Relaxed structures: Zn0.125Cd0.875Se/Zn0.3125Cd0.6875S0.5625Se0.4375 on Zn0.25Cd0.75Se(001)

Each layer is strained to the substrate's lattice, and an alloy is one quasirandom cell.

Bulk Zn0.3125Cd0.6875S0.5625Se0.4375, strained in its (001) plane (11 Cd, 9 S, 7 Se and 5 Zn atoms), relaxed in r2SCAN+rVV10:
32
Lattice="8.4825 0 0 0 8.4825 0 0 0 11.0967" pbc="T T T"
Cd 4.175 0.043 0.598
Cd 4.18 4.196 0.589
Cd 0.065 0.104 0.692
Cd 0.053 4.122 0.681
S 2.144 0.019 2.103
Se 6.342 0.126 2.137
S 2.147 4.215 2.124
Se 6.329 4.099 2.169
Cd 2.171 2.099 3.543
Cd 2.104 6.374 3.466
Zn 6.308 2.092 3.613
Cd 6.39 6.367 3.571
S 4.339 1.993 4.896
Se 8.398 2.117 4.958
Se 4.206 6.483 5.045
Se 0.052 6.367 5.123
Zn 0.017 0.06 6.341
Zn 4.239 0.119 6.302
Cd 4.175 4.131 6.265
Zn 0.074 4.184 6.33
S 6.354 0.041 7.457
S 2.137 0.164 7.514
S 2.021 4.095 7.63
Se 6.457 4.228 7.582
Cd 2.149 6.403 8.812
Zn 2.101 2.093 8.897
Cd 6.31 6.468 8.936
Cd 6.375 2.04 9.019
S 0.153 2.097 10.238
S 4.085 2.113 10.202
S 4.199 6.369 10.333
Se 0.023 6.37 10.382

A superlattice of the two layers (38 Cd, 12 S, 36 Se and 10 Zn atoms), relaxed in r2SCAN:
96
Lattice="8.4825 0 0 0 8.4825 0 0 0 35.083" pbc="T T T"
Cd 4.318 4.138 0.845
Cd 4.303 0.095 0.852
Zn 8.429 0.068 0.883
Cd 8.426 4.194 0.868
Se 2.021 0.05 2.208
Se 2.138 4.205 2.31
Se 6.466 0.131 2.385
Se 6.361 4.117 2.495
Cd 2.116 6.396 3.756
Cd 6.367 6.394 3.838
Cd 2.109 2.095 3.874
Zn 6.387 2.096 3.88
Se 4.354 2.106 5.283
Se 8.38 2.119 5.313
Se 0.026 6.359 5.36
Se 4.217 6.364 5.353
Cd 4.251 0.014 6.889
Cd 8.474 0.009 6.886
Cd 4.253 4.216 6.895
Cd 8.476 4.228 6.898
Se 2.118 0.005 8.434
Se 6.365 8.476 8.447
Se 2.115 4.239 8.465
Se 6.372 4.242 8.479
Cd 2.09 2.104 10.017
Cd 6.392 2.1 10.013
Cd 2.085 6.382 10.03
Cd 6.387 6.377 10.023
Se 4.243 2.114 11.52
Se 4.247 6.363 11.544
Se 8.48 2.005 11.623
Se 8.464 6.483 11.65
Cd 8.459 4.232 13.049
Cd 4.272 0.009 13.094
Zn 8.459 0.02 13.08
Cd 4.278 4.226 13.073
Se 2.006 8.46 14.463
Se 6.481 0.1 14.566
Se 2.122 4.26 14.56
Se 6.374 4.133 14.66
Cd 2.112 2.091 16.03
Zn 6.393 2.096 16.033
Cd 2.087 6.388 16.096
Cd 6.395 6.382 16.052
Se 4.36 2.09 17.429
Se 8.381 2.131 17.472
Se 4.255 6.364 17.591
Se 8.468 6.335 17.669
Cd 4.272 0.04 19.093
Cd 8.478 0.062 19.084
Cd 4.248 4.175 19.062
Cd 8.474 4.159 19.161
S 2.128 0.031 20.453
S 2.147 4.2 20.517
Se 6.38 0.101 20.67
Se 6.329 4.111 20.707
Cd 2.1 6.386 21.839
Cd 2.152 2.082 21.945
Zn 6.317 2.085 22.105
Cd 6.389 6.362 22.112
S 4.313 1.991 23.325
Se 8.418 2.115 23.413
Se 4.158 6.487 23.484
Se 0.095 6.368 23.57
Zn 4.227 0.123 24.732
Cd 4.168 4.131 24.695
Zn 0.025 0.059 24.788
Zn 0.088 4.184 24.774
S 6.347 0.041 25.879
S 2.141 0.168 25.954
Se 6.457 4.229 26.004
S 2.025 4.094 26.072
Cd 2.145 6.407 27.232
Zn 2.103 2.092 27.332
Cd 6.37 2.041 27.449
Cd 6.307 6.47 27.362
S 4.079 2.123 28.628
S 0.156 2.081 28.656
Se 0.024 6.391 28.8
S 4.191 6.365 28.752
Cd 4.133 0.041 30.098
Cd 4.162 4.204 30.121
Cd 0.088 0.107 30.24
Cd 0.074 4.127 30.155
Se 6.315 0.152 31.599
Se 6.354 4.092 31.628
S 2.154 0.016 31.669
S 2.124 4.229 31.652
Cd 2.086 6.363 33.047
Cd 6.382 6.377 32.969
Cd 2.167 2.124 33.084
Zn 6.295 2.102 33.083
S 4.363 2.121 34.391
Se 8.36 2.013 34.455
Se 4.264 6.356 34.521
Se 8.443 6.483 34.613
